Relaxed point defects in Fe3Ni4Al8 (Pm-3m)

Each is one defect in a periodic cell, named by the atoms that it adds and removes. Nearby atoms may have rearranged, and its site needn't be the most stable one. Unless it was free, the lattice is the bulk crystal's, which may come from another functional.

One Fe vacancy (Al32Fe11Ni16, net moment 1.5 μB), relaxed in r2SCAN:
59
Lattice="5.7179 5.7179 -5.7255 5.7179 -5.7179 -5.7255 -5.7179 -5.7179 -5.7255" pbc="T T T"
Al 4.339 -4.268 -15.717
Al 7.097 -4.268 -15.717
Fe 2.883 -5.703 -14.314
Al 4.339 -4.268 -12.91
Al 7.097 -4.268 -12.91
Ni 2.859 -5.718 -11.451
Fe 2.886 -2.859 -11.469
Fe 8.55 -2.859 -11.469
Fe 2.832 -8.577 -11.433
Ni 5.718 -2.859 -11.418
Al -1.379 -7.168 -9.992
Al 1.379 -7.168 -9.992
Al 1.427 -4.286 -10.025
Al 4.293 -4.297 -10.012
Al 1.427 -1.432 -10.025
Al 4.293 -1.421 -10.012
Al 7.143 -1.421 -10.012
Al 4.291 1.428 -10.016
Al 7.144 1.428 -10.016
Fe -2.835 -5.732 -8.588
Ni 0 -5.676 -8.588
Fe 2.835 -5.732 -8.588
Fe 0 -2.859 -8.588
Ni 2.86 -2.859 -8.588
Fe 5.718 -2.859 -8.588
Ni 0 -0.042 -8.588
Fe 2.835 0.014 -8.588
Ni 5.718 0.002 -8.588
Al -1.379 -7.168 -7.185
Al 1.379 -7.168 -7.185
Al -1.427 -4.286 -7.151
Al 1.427 -4.286 -7.151
Al 4.293 -4.297 -7.164
Al -1.427 -1.432 -7.151
Al 1.427 -1.432 -7.151
Al 4.293 -1.421 -7.164
Al 7.143 -1.421 -7.164
Al 4.291 1.428 -7.161
Al 7.144 1.428 -7.161
Ni 5.718 -2.859 -5.758
Ni -2.859 -5.718 -5.725
Ni 2.859 -5.718 -5.725
Ni 0 -2.859 -5.722
Fe 2.886 -2.859 -5.707
Ni 2.859 0 -5.725
Ni 5.718 2.859 -5.729
Al -1.426 -1.428 -4.29
Al 1.426 -1.428 -4.29
Al 1.425 1.421 -4.287
Al 4.291 1.432 -4.3
Al 4.291 4.286 -4.3
Ni -2.831 -2.859 -2.863
Fe 0 -2.859 -2.863
Ni 2.831 -2.859 -2.863
Ni 0 -0.002 -2.863
Ni 2.858 2.859 -2.863
Al -1.426 -1.428 -1.435
Al 1.426 -1.428 -1.435
Al 1.425 1.421 -1.438
